Relaxed structures from a DFT study of an O vacancy in a stack of amorphous HfO2 between TiN(111) electrodes with 5.2 more O per nm²

They can include metastable forms and reference structures, such as a clean host or a free molecule. Learned potentials proposed many of the starting structures, and made any amorphous part.

A periodic cell (Hf53N45O117Ti60), relaxed in r2SCAN:
275
Lattice="10.79 0 0 0.415 10.782 0 -0.3295 0.1799 26.0816" pbc="T T T"
Ti 8.03 1.745 0.036
Ti 8.898 4.613 0.008
Ti 7.607 9.71 0.04
Ti 5.904 3.911 0.077
Ti 6.711 6.761 0.058
Ti 4.736 8.931 0.052
N 8.468 0.073 1.124
N 0.541 0.777 1.122
N 3.421 1.492 1.109
N 6.341 2.205 1.12
N 9.253 2.954 1.143
N 1.356 3.672 1.087
N 4.231 4.404 1.087
N 7.192 5.084 1.132
N 10.088 5.823 1.132
N 2.208 6.553 1.09
N 7.998 7.984 1.119
N 10.909 8.685 1.079
N 3.029 9.446 1.084
N 5.958 10.15 1.15
N 5.093 7.263 1.168
Ti 6.767 0.556 2.324
Ti 9.678 1.258 2.292
Ti 1.775 1.979 2.297
Ti 4.689 2.702 2.299
Ti 7.587 3.416 2.32
Ti 10.502 4.157 2.308
Ti 2.612 4.872 2.28
Ti 5.496 5.585 2.313
Ti 8.425 6.293 2.308
Ti 0.539 7.03 2.274
Ti 3.446 7.73 2.296
Ti 6.357 8.452 2.328
Ti 9.27 9.179 2.309
Ti 1.377 9.905 2.302
Ti 4.275 10.623 2.3
N 3.026 3.182 3.547
N 2.204 0.312 3.557
N 5.108 1.028 3.57
N 8.023 1.745 3.575
N 0.136 2.463 3.561
N 5.936 3.896 3.565
N 8.852 4.612 3.571
N 0.959 5.344 3.555
N 3.856 6.066 3.564
N 6.77 6.775 3.575
N 9.676 7.493 3.558
N 1.792 8.222 3.55
N 4.686 8.951 3.573
N 7.604 9.654 3.575
N 10.512 10.37 3.561
Ti 8.445 0.08 4.838
Ti 0.544 0.785 4.824
Ti 3.451 1.492 4.839
Ti 6.351 2.216 4.827
Ti 9.277 2.92 4.832
Ti 1.387 3.655 4.836
Ti 4.275 4.375 4.793
Ti 7.209 5.104 4.82
Ti 10.086 5.811 4.823
Ti 2.21 6.536 4.799
Ti 5.106 7.277 4.84
Ti 8.022 7.977 4.814
Ti 10.928 8.688 4.826
Ti 3.029 9.419 4.835
Ti 5.942 10.146 4.841
N 6.798 0.539 6.028
N 9.681 1.26 6.033
N 1.794 1.985 6.036
N 4.693 2.675 5.998
N 7.623 3.419 6.017
N 10.528 4.139 6.034
N 2.607 4.853 5.967
N 5.539 5.596 5.98
N 8.429 6.28 6.006
N 0.544 7.025 5.99
N 3.461 7.733 6.031
N 6.365 8.461 6.037
N 9.278 9.185 5.993
N 1.353 9.877 6.03
N 4.292 10.634 6.047
Ti 2.202 0.287 7.127
Ti 0.127 2.458 7.145
Ti 3.087 3.234 7.13
Ti 5.88 3.912 7.091
Ti 0.977 5.388 7.121
Ti 3.854 5.959 7.103
Ti 9.653 7.491 7.066
Ti 1.827 8.19 7.133
Ti 7.604 9.606 7.12
Ti 10.518 10.362 7.14
Ti 5.196 1.019 7.181
Ti 7.992 1.799 7.154
Ti 8.88 4.627 7.185
Ti 6.79 6.759 7.164
Ti 4.69 8.973 7.17
O 1.389 3.662 8.333
O 4.322 4.386 8.342
O 7.162 5.053 8.335
O 5.075 7.223 8.294
O 3.469 1.514 8.371
O 6.434 2.38 8.421
O 10.096 5.925 8.415
O 2.908 9.454 8.408
O 6.101 10.074 8.42
O 9.302 2.822 8.461
O 10.942 8.65 8.493
O 8.137 8.109 8.588
O 0.401 0.656 8.661
O 2.381 6.295 8.674
O 8.772 10.783 9.527
Hf 6.809 3.853 9.93
Hf 9.781 7.419 9.882
Hf 1.5 9.819 9.931
Hf 9.643 1.514 10.03
Hf 1.404 4.667 10.032
Hf 4.084 6.868 9.958
Hf 7.191 9.614 10.165
Hf 3.767 1.571 10.269
O 5.465 5.464 10.739
O 0.288 6.14 10.849
O 2.81 8.226 10.781
O 5.489 8.305 10.808
O 2.638 0.076 10.939
O 5.238 0.23 10.88
O 7.999 2.431 10.931
O 5.246 2.854 10.889
O 0.003 3.307 10.899
O 8.224 5.122 10.94
O 0.226 8.643 11.03
O 2.62 3.157 11.101
O 0.095 0.398 11.316
O 8.299 7.956 11.258
O 2.819 5.704 11.365
Hf 4.348 9.527 11.973
Hf 4.249 4.308 12.129
Hf 6.95 6.185 12.131
O 7.745 10.368 12.102
Hf 1.36 7.291 12.159
Hf 6.446 1.558 12.375
Hf 8.837 3.836 12.53
Hf 1.02 3.219 12.744
O 2.312 9.165 12.933
O 10.676 4.711 13.23
Hf 8.738 8.965 13.186
O 4.813 2.746 13.34
Hf 1.093 10.808 13.288
O 10.297 2.067 13.426
O 5.39 5.482 13.365
O 10.462 7.766 13.387
O 4.633 8.154 13.464
O 5.057 10.853 13.451
O 1.991 1.509 13.585
O 7.31 7.569 13.611
O 2.675 4.08 13.73
O 10.033 10.461 13.937
O 1.945 6.72 14.097
Hf 8.703 1.493 14.523
O 6.603 1.622 14.544
Hf 6.367 3.851 14.454
O 8.486 3.547 14.711
Hf 3.115 8.339 14.781
Hf 3.392 2.252 14.872
O 7.782 9.813 14.918
O 9.018 6.108 15.196
Hf 10.764 6.824 15.249
Hf 6.042 7.327 15.154
O 1.864 9.975 15.178
Hf 5.968 10.781 15.223
O 4.546 3.915 15.642
Hf 2.763 5.118 15.572
O 4.122 6.68 15.576
O 6.544 5.505 15.741
O 5.005 9.059 15.814
O 10.176 8.588 16.139
O 4.102 0.996 16.232
O 0.849 5.178 16.238
O 2.287 2.939 16.357
Hf 8.516 4.731 16.522
O 1.807 7.537 16.491
O 8.561 1.073 16.667
O 6.937 3.286 16.756
O 7.154 8.122 16.93
Hf 8.624 9.755 16.88
Hf 1.159 9.446 16.987
O 6.735 10.747 17.312
O 9.873 3.362 17.356
Hf 5.42 4.721 17.573
O 3.3 5.18 17.573
O 1.506 0.495 17.679
O 9.749 6.094 17.694
O 3.31 9.077 17.746
O 10.374 10.335 17.927
O 7.289 5.42 18.019
Hf 5.376 9.182 17.978
Hf 10.454 1.542 18.117
Hf 3.09 1.872 18.142
Hf 7.096 1.843 18.203
O 5.088 2.785 18.279
Hf 0.38 4.73 18.287
Hf 2.928 7.076 18.255
O 5.014 7.087 18.255
Hf 8.187 7.11 18.615
O 8.52 9.17 18.875
O 1.064 2.808 19.024
O 1.149 8.668 18.974
O 4.503 10.838 19.032
O 8.933 1.615 19.395
O 1.562 5.99 19.418
Hf 2.596 10.13 19.564
O 7.205 3.395 19.741
O 5.07 5.022 19.762
O 6.212 1.116 19.913
O 9.879 4.63 19.949
O 5.923 8.822 19.924
O 3.363 2.706 20.028
Hf 10.238 9.424 19.958
O 0.437 0.338 20.097
O 3.375 7.858 20.174
O 7.438 6.6 20.358
Hf 5.301 3.046 20.451
Hf 5.318 6.839 20.574
Hf 1.729 1.903 20.916
Hf 8.834 3.132 20.875
Hf 5.532 10.601 20.97
Hf 9.432 6.332 21.17
O 0.05 7.832 21.2
Hf 1.898 6.784 21.292
O 3.174 10.815 21.508
O -0.119 2.591 21.892
O 4.895 1.583 22.031
O 3.649 6.033 21.985
O 10.061 10.185 22.017
O 8.475 4.719 22.197
O 0.585 5.518 22.222
O 7.291 10.237 22.196
O 7.742 2.09 22.379
O 2.483 3.326 22.439
O 5.6 4.043 22.41
O 6.177 6.818 22.485
O 5.021 9.137 22.473
O 8.825 7.644 22.641
O 1.861 8.396 22.579
Hf 8.449 0.415 23.226
Hf 7.012 8.513 23.172
Hf 0.664 3.782 23.335
Hf 10.682 8.566 23.254
Hf 3.31 9.54 23.345
Hf 3.761 4.616 23.371
Hf 5.951 2.243 23.538
Hf 7.058 5.274 23.453
O 8.912 9.444 24.515
O 0.992 9.942 24.617
O 6.599 0.696 24.693
O 4.369 2.941 24.714
O 7.157 3.608 24.744
O 2.213 4.995 24.665
O 5.169 5.606 24.719
O 9.32 1.402 24.798
O 1.338 2.301 24.773
O 10.157 4.305 24.823
O 7.964 6.454 24.83
O 0.153 7.255 24.794
O 3.242 8.046 24.811
O 3.919 10.792 24.81
O 6.11 8.637 24.934
Ti 1.813 0.557 25.99
Ti 0.6 5.579 26.037
Ti 3.546 6.336 26.04
Ti 1.479 8.411 26.043
Ti 10.242 10.554 26.048
Ti 4.733 1.187 26.069
Ti -0.235 2.606 26.069
Ti 2.669 3.315 26.063
Ti 9.304 7.611 26.067

A periodic cell (Hf53N45O117Ti60), relaxed in r2SCAN:
275
Lattice="10.79 0 0 0.415 10.782 0 -0.3295 0.1799 26.0816" pbc="T T T"
Ti 8.018 1.737 0.043
Ti 8.882 4.6 0.011
Ti 7.59 9.699 0.041
Ti 5.891 3.903 0.077
Ti 6.693 6.746 0.057
Ti 4.719 8.919 0.054
N 8.448 0.062 1.131
N 0.522 0.765 1.122
N 3.404 1.48 1.111
N 6.324 2.196 1.121
N 9.238 2.944 1.15
N 1.341 3.66 1.09
N 4.216 4.39 1.09
N 7.176 5.073 1.137
N 10.072 5.811 1.133
N 2.191 6.541 1.093
N 7.98 7.971 1.12
N 10.893 8.673 1.085
N 3.012 9.434 1.086
N 5.078 7.251 1.17
N 5.94 10.14 1.151
Ti 6.75 0.544 2.326
Ti 9.659 1.249 2.299
Ti 1.758 1.966 2.299
Ti 4.671 2.688 2.301
Ti 7.571 3.405 2.327
Ti 10.485 4.144 2.314
Ti 2.594 4.86 2.282
Ti 5.479 5.572 2.318
Ti 8.407 6.28 2.311
Ti 0.521 7.018 2.278
Ti 3.429 7.718 2.298
Ti 6.34 8.44 2.328
Ti 9.252 9.167 2.313
Ti 1.358 9.891 2.303
Ti 4.255 10.612 2.3
N 2.182 0.3 3.56
N 5.088 1.017 3.573
N 8.005 1.735 3.583
N 0.114 2.451 3.568
N 3.006 3.17 3.551
N 5.918 3.882 3.572
N 8.832 4.599 3.579
N 0.94 5.332 3.559
N 3.838 6.052 3.567
N 6.752 6.759 3.579
N 9.657 7.479 3.562
N 1.773 8.209 3.554
N 4.667 8.937 3.576
N 7.586 9.641 3.579
N 10.492 10.359 3.565
Ti 8.424 0.069 4.845
Ti 0.52 0.773 4.831
Ti 3.431 1.48 4.838
Ti 6.333 2.201 4.834
Ti 9.254 2.906 4.847
Ti 1.362 3.643 4.838
Ti 4.255 4.361 4.797
Ti 7.188 5.087 4.83
Ti 10.062 5.796 4.83
Ti 2.19 6.52 4.801
Ti 5.088 7.263 4.844
Ti 8.004 7.959 4.814
Ti 10.91 8.678 4.827
Ti 3.006 9.405 4.835
Ti 5.917 10.131 4.836
N 6.781 0.526 6.027
N 9.659 1.247 6.05
N 1.761 1.971 6.042
N 4.671 2.662 6.003
N 7.6 3.402 6.038
N 10.504 4.127 6.042
N 2.584 4.843 5.964
N 5.517 5.576 5.99
N 8.409 6.263 6.013
N 0.525 7.013 5.997
N 3.439 7.719 6.035
N 6.344 8.44 6.035
N 9.261 9.172 5.996
N 1.328 9.864 6.029
N 4.271 10.62 6.043
Ti 2.182 0.265 7.12
Ti 3.053 3.227 7.12
Ti 5.852 3.893 7.116
Ti 0.956 5.369 7.126
Ti 3.831 5.943 7.106
Ti 9.634 7.479 7.069
Ti 1.808 8.19 7.139
Ti 7.578 9.592 7.103
Ti 5.181 0.998 7.176
Ti 7.975 1.78 7.179
Ti 0.094 2.453 7.168
Ti 8.859 4.619 7.2
Ti 6.767 6.736 7.165
Ti 4.672 8.96 7.17
Ti 10.501 10.346 7.15
O 3.438 1.5 8.329
O 1.37 3.642 8.342
O 4.272 4.359 8.344
O 5.062 7.207 8.289
O 7.136 5.029 8.366
O 10.087 5.915 8.428
O 2.885 9.446 8.411
O 6.088 10.059 8.421
O 6.419 2.355 8.463
O 9.233 2.811 8.537
O 10.925 8.646 8.487
O 8.129 8.133 8.602
O 0.378 0.646 8.692
O 2.373 6.294 8.687
O 8.771 10.814 9.544
Hf 9.806 7.428 9.877
Hf 6.876 3.804 9.951
Hf 1.425 4.715 10.008
Hf 4.1 6.853 9.966
Hf 1.506 9.847 9.974
Hf 9.674 1.495 10.102
Hf 7.22 9.575 10.128
Hf 3.744 1.585 10.212
O 5.483 5.402 10.688
O 2.831 8.222 10.797
O 5.494 8.306 10.789
O 2.672 0.079 10.892
O 5.237 0.251 10.853
O 5.266 2.798 10.896
O 0.002 3.347 10.898
O 8.272 5.104 10.91
O 0.316 6.169 10.86
O 0.236 8.653 11.023
O 2.633 3.145 11.077
O 8.072 2.34 11.196
O 8.316 7.944 11.241
O 0.126 0.414 11.375
O 2.861 5.687 11.362
Hf 4.358 9.53 11.961
Hf 4.285 4.269 12.118
Hf 6.948 6.163 12.099
O 7.744 10.357 12.069
Hf 1.395 7.336 12.169
Hf 6.314 1.438 12.303
Hf 8.966 3.994 12.524
Hf 1.084 3.213 12.692
O 2.329 9.21 12.938
O 10.758 4.765 13.195
Hf 8.731 8.97 13.188
O 5.399 5.444 13.324
O 10.301 2.133 13.361
O 4.867 2.696 13.408
O 10.523 7.873 13.415
O 4.7 8.197 13.446
O 5.217 10.864 13.39
O 7.336 7.513 13.55
Hf 1.058 10.844 13.495
O 2.024 1.525 13.551
O 2.71 4.087 13.717
O 9.852 10.582 13.916
O 2.003 6.742 14.087
O 6.968 1.481 14.301
Hf 6.382 3.868 14.438
O 8.492 3.587 14.601
Hf 3.198 8.369 14.778
Hf 9.075 1.611 14.879
Hf 3.345 2.296 14.918
O 7.681 9.544 14.968
O 9.07 6.154 15.152
Hf 6.173 7.461 15.176
O 2.048 10.008 15.18
Hf 6.089 10.853 15.214
Hf 10.82 6.88 15.262
Hf 2.826 5.212 15.532
O 4.547 3.962 15.63
O 4.223 6.741 15.579
O 6.578 5.558 15.681
O 5.048 9.155 15.791
O 10.194 8.631 16.134
O 4.217 1.074 16.184
O 0.912 5.235 16.222
O 2.283 2.947 16.417
O 1.836 7.609 16.45
Hf 8.5 4.809 16.478
O 8.443 1.053 16.746
O 6.937 3.292 16.666
Hf 1.162 9.561 16.938
Hf 8.635 9.723 16.938
O 7.159 8.107 17.016
O 9.874 3.411 17.176
O 6.746 10.736 17.315
O 3.309 5.239 17.539
Hf 5.403 4.769 17.554
O 1.571 0.491 17.74
O 9.746 6.103 17.666
O 3.348 9.101 17.737
Hf 10.496 1.57 17.857
O 7.282 5.42 18.001
Hf 5.386 9.203 17.98
O 10.375 10.366 17.99
Hf 3.096 1.9 18.184
Hf 7.099 1.883 18.227
Hf 2.907 7.127 18.241
O 5.095 2.839 18.28
Hf 0.396 4.725 18.252
O 5.002 7.103 18.278
Hf 8.197 7.085 18.661
O 1.171 8.677 18.916
O 8.552 9.138 18.908
O 1.055 2.805 18.965
O 4.522 10.869 19.036
O 8.975 1.711 19.274
O 1.555 5.995 19.394
Hf 2.622 10.12 19.566
O 7.198 3.423 19.756
O 5.059 5.046 19.763
O 6.227 1.128 19.912
O 9.883 4.62 19.907
O 5.928 8.836 19.93
O 3.352 2.738 20.047
Hf 10.298 9.447 19.957
O 0.499 0.251 20.225
O 3.357 7.879 20.181
O 7.432 6.577 20.384
Hf 5.3 3.079 20.454
Hf 5.308 6.859 20.58
Hf 8.868 3.098 20.82
Hf 1.721 1.884 20.914
Hf 5.532 10.612 20.978
Hf 9.455 6.305 21.18
O 0.064 7.827 21.186
Hf 1.898 6.777 21.281
O 3.252 10.815 21.519
O -0.117 2.578 21.887
O 4.912 1.607 22.024
O 3.647 6.036 21.988
O 10.042 10.168 22.032
O 8.504 4.693 22.19
O 0.59 5.502 22.209
O 7.28 10.237 22.217
O 7.755 2.08 22.366
O 5.605 4.054 22.417
O 2.481 3.319 22.455
O 6.18 6.808 22.498
O 5.037 9.103 22.462
O 8.834 7.623 22.642
O 1.862 8.391 22.585
Hf 8.441 0.409 23.229
Hf 7.022 8.5 23.182
Hf 0.659 3.769 23.332
Hf 10.684 8.557 23.253
Hf 3.334 9.521 23.328
Hf 3.759 4.617 23.377
Hf 7.086 5.263 23.425
Hf 5.964 2.248 23.533
O 8.883 9.428 24.523
O 0.957 9.928 24.633
O 6.579 0.7 24.704
O 4.37 2.93 24.713
O 7.154 3.61 24.745
O 2.206 4.987 24.672
O 5.158 5.6 24.73
O 9.304 1.392 24.81
O 1.322 2.289 24.777
O 10.15 4.295 24.825
O 7.949 6.443 24.834
O 0.138 7.244 24.798
O 3.228 8.035 24.817
O 3.903 10.774 24.807
O 6.094 8.628 24.936
Ti 1.799 0.543 25.991
Ti 0.585 5.567 26.04
Ti 3.531 6.324 26.043
Ti 1.462 8.398 26.046
Ti 4.716 1.176 26.069
Ti 10.539 2.599 26.073
Ti 2.655 3.302 26.064
Ti 9.291 7.606 26.071
Ti 10.217 10.54 26.055

A periodic cell (Hf53N45O117Ti60, net moment 0.9 μB), relaxed in r2SCAN:
275
Lattice="10.79 0 0 0.415 10.782 0 -0.3295 0.1799 26.0816" pbc="T T T"
Ti 8.021 1.735 0.045
Ti 8.884 4.597 0.013
Ti 7.593 9.696 0.041
Ti 5.893 3.901 0.076
Ti 6.696 6.744 0.058
Ti 4.72 8.916 0.053
N 8.451 0.059 1.133
N 0.525 0.762 1.124
N 3.406 1.478 1.112
N 6.327 2.193 1.122
N 1.343 3.657 1.093
N 4.219 4.388 1.092
N 7.179 5.07 1.138
N 10.075 5.807 1.136
N 2.193 6.538 1.094
N 7.984 7.969 1.122
N 10.895 8.67 1.087
N 3.013 9.431 1.088
N 9.24 2.94 1.153
N 5.081 7.249 1.17
N 5.943 10.138 1.152
Ti 6.753 0.542 2.328
Ti 9.662 1.246 2.303
Ti 1.761 1.964 2.302
Ti 4.674 2.685 2.303
Ti 7.574 3.403 2.33
Ti 10.487 4.14 2.318
Ti 2.598 4.857 2.284
Ti 5.483 5.569 2.318
Ti 8.412 6.277 2.313
Ti 0.523 7.015 2.281
Ti 3.432 7.715 2.3
Ti 6.343 8.437 2.329
Ti 9.254 9.165 2.317
Ti 1.36 9.889 2.308
Ti 4.258 10.61 2.301
N 2.184 0.297 3.563
N 5.091 1.014 3.574
N 8.008 1.731 3.586
N 0.117 2.448 3.572
N 3.008 3.167 3.552
N 5.921 3.879 3.572
N 8.838 4.595 3.581
N 0.943 5.328 3.562
N 3.841 6.05 3.567
N 6.757 6.756 3.579
N 9.662 7.476 3.565
N 1.776 8.205 3.556
N 4.669 8.935 3.575
N 7.59 9.638 3.581
N 10.495 10.355 3.571
Ti 0.52 0.77 4.836
Ti 3.431 1.479 4.84
Ti 6.336 2.198 4.836
Ti 1.364 3.641 4.845
Ti 4.259 4.357 4.795
Ti 7.196 5.083 4.831
Ti 10.07 5.79 4.836
Ti 2.192 6.515 4.806
Ti 5.093 7.26 4.841
Ti 8.01 7.955 4.817
Ti 10.915 8.674 4.835
Ti 3.009 9.401 4.836
Ti 5.924 10.129 4.838
Ti 8.428 0.066 4.851
Ti 9.257 2.899 4.854
N 6.783 0.523 6.03
N 1.766 1.969 6.045
N 4.669 2.663 6.005
N 7.604 3.399 6.039
N 2.589 4.841 5.971
N 5.524 5.573 5.987
N 8.415 6.258 6.011
N 0.532 7.003 6.008
N 3.446 7.719 6.027
N 6.349 8.438 6.033
N 9.265 9.169 6.001
N 1.334 9.855 6.036
N 4.273 10.616 6.042
N 9.663 1.244 6.064
N 10.509 4.121 6.056
Ti 2.183 0.262 7.122
Ti 3.048 3.229 7.134
Ti 5.855 3.892 7.113
Ti 0.969 5.359 7.15
Ti 3.834 5.954 7.1
Ti 9.636 7.474 7.066
Ti 7.58 9.589 7.11
Ti 5.179 1 7.172
Ti 7.971 1.777 7.184
Ti 0.111 2.449 7.179
Ti 8.863 4.62 7.203
Ti 6.779 6.734 7.168
Ti 1.825 8.16 7.156
Ti 4.674 8.958 7.171
Ti 10.508 10.338 7.161
O 3.44 1.497 8.316
O 4.277 4.368 8.33
O 5.081 7.202 8.275
O 1.373 3.633 8.359
O 7.142 5.022 8.359
O 10.075 5.914 8.421
O 2.896 9.447 8.405
O 6.074 10.053 8.408
O 6.407 2.356 8.452
O 9.235 2.802 8.518
O 10.925 8.643 8.478
O 2.399 6.385 8.621
O 8.121 8.109 8.58
O 0.386 0.644 8.683
O 8.753 10.811 9.398
Hf 4.085 6.85 9.947
Hf 9.808 7.427 9.877
Hf 6.871 3.804 9.955
Hf 1.512 9.844 9.973
Hf 9.663 1.496 10.101
Hf 1.363 4.644 10.124
Hf 7.219 9.577 10.118
Hf 3.761 1.567 10.204
O 5.487 5.392 10.676
O 5.254 0.235 10.847
O 2.833 8.225 10.793
O 5.499 8.306 10.772
O 5.275 2.788 10.894
O 10.692 3.284 10.889
O 8.262 5.092 10.918
O 0.296 6.178 10.868
O 3.092 10.851 10.888
O 0.241 8.65 11.011
O 2.673 3.08 11.08
O 8.035 2.312 11.156
O 8.32 7.958 11.221
O 2.892 5.7 11.334
O 0.107 0.392 11.354
Hf 4.363 9.521 11.951
O 7.793 10.376 12.025
Hf 4.275 4.26 12.1
Hf 6.936 6.155 12.099
Hf 1.398 7.331 12.161
Hf 6.32 1.44 12.3
Hf 8.957 3.973 12.534
Hf 1.078 3.293 12.681
O 2.326 9.218 12.93
O 10.687 4.807 13.235
Hf 8.739 8.981 13.178
O 10.259 2.155 13.318
O 5.391 5.439 13.313
O 4.861 2.693 13.408
O 10.515 7.874 13.402
O 4.694 8.192 13.437
O 5.24 10.847 13.373
O 2.02 1.551 13.528
O 7.327 7.531 13.526
Hf 1.069 10.87 13.467
O 2.716 4.12 13.72
O 9.868 10.581 13.918
O 2.004 6.754 14.078
O 6.971 1.48 14.297
Hf 6.374 3.872 14.43
O 8.479 3.596 14.622
Hf 3.197 8.382 14.77
Hf 9.085 1.621 14.861
Hf 3.323 2.313 14.909
O 7.685 9.547 14.961
O 9.033 6.201 15.184
Hf 10.807 6.879 15.241
Hf 6.182 7.467 15.167
O 2.046 10.024 15.17
Hf 6.089 10.864 15.206
Hf 2.827 5.237 15.526
O 4.535 3.974 15.631
O 4.224 6.756 15.578
O 6.562 5.562 15.682
O 5.053 9.161 15.782
O 10.197 8.635 16.128
O 4.211 1.085 16.164
O 0.903 5.245 16.212
O 2.27 2.947 16.427
O 1.835 7.613 16.439
Hf 8.49 4.816 16.479
O 8.443 1.06 16.739
O 6.926 3.3 16.675
Hf 1.163 9.564 16.924
Hf 8.638 9.73 16.928
O 7.156 8.116 17.016
O 9.87 3.421 17.18
O 6.745 10.742 17.311
Hf 5.395 4.772 17.546
O 3.3 5.247 17.539
O 1.57 0.493 17.738
O 9.743 6.101 17.684
O 3.347 9.105 17.729
Hf 10.495 1.577 17.841
O 7.271 5.43 18
Hf 5.385 9.207 17.97
O 10.379 10.373 17.979
Hf 3.091 1.907 18.178
Hf 7.099 1.885 18.218
Hf 0.399 4.726 18.24
Hf 2.903 7.133 18.237
O 5.088 2.841 18.28
O 4.998 7.107 18.281
Hf 8.193 7.09 18.654
O 1.171 8.682 18.91
O 8.563 9.14 18.903
O 1.054 2.805 18.966
O 4.522 10.872 19.031
O 8.976 1.709 19.269
O 1.55 6.001 19.393
Hf 2.624 10.124 19.558
O 7.198 3.426 19.755
O 5.057 5.049 19.765
O 6.227 1.131 19.909
O 9.888 4.618 19.913
O 5.93 8.84 19.924
O 3.35 2.74 20.047
Hf 10.306 9.461 19.951
O 0.5 0.251 20.228
O 3.355 7.885 20.18
Hf 5.299 3.081 20.448
O 7.436 6.585 20.383
Hf 5.306 6.864 20.574
Hf 8.87 3.095 20.811
Hf 1.72 1.886 20.909
Hf 5.533 10.614 20.97
Hf 9.451 6.3 21.175
O 0.057 7.829 21.177
Hf 1.895 6.779 21.276
O 3.254 10.814 21.515
O -0.117 2.577 21.89
O 4.912 1.608 22.021
O 3.643 6.039 21.988
O 10.044 10.168 22.036
O 8.505 4.692 22.19
O 0.588 5.508 22.215
O 7.281 10.238 22.219
O 7.757 2.079 22.367
O 5.605 4.054 22.42
O 2.48 3.322 22.456
O 6.18 6.806 22.496
O 5.038 9.102 22.459
O 8.834 7.618 22.645
O 1.857 8.393 22.583
Hf 8.443 0.409 23.228
Hf 7.021 8.5 23.179
Hf 0.658 3.769 23.329
Hf 10.68 8.553 23.25
Hf 3.334 9.522 23.321
Hf 3.759 4.62 23.374
Hf 7.088 5.262 23.423
Hf 5.965 2.247 23.528
O 8.883 9.428 24.525
O 0.956 9.926 24.638
O 6.578 0.703 24.707
O 4.374 2.929 24.713
O 7.155 3.609 24.747
O 2.211 4.985 24.677
O 5.159 5.599 24.733
O 9.305 1.39 24.813
O 1.324 2.288 24.779
O 10.153 4.293 24.829
O 7.952 6.437 24.838
O 0.14 7.244 24.801
O 3.228 8.034 24.816
O 3.903 10.77 24.806
O 6.097 8.625 24.936
Ti 1.8 0.54 25.991
Ti 0.587 5.564 26.041
Ti 3.533 6.323 26.043
Ti 1.465 8.397 26.046
Ti 4.717 1.174 26.07
Ti 10.542 2.597 26.074
Ti 2.656 3.3 26.064
Ti 9.293 7.603 26.072
Ti 10.219 10.537 26.057
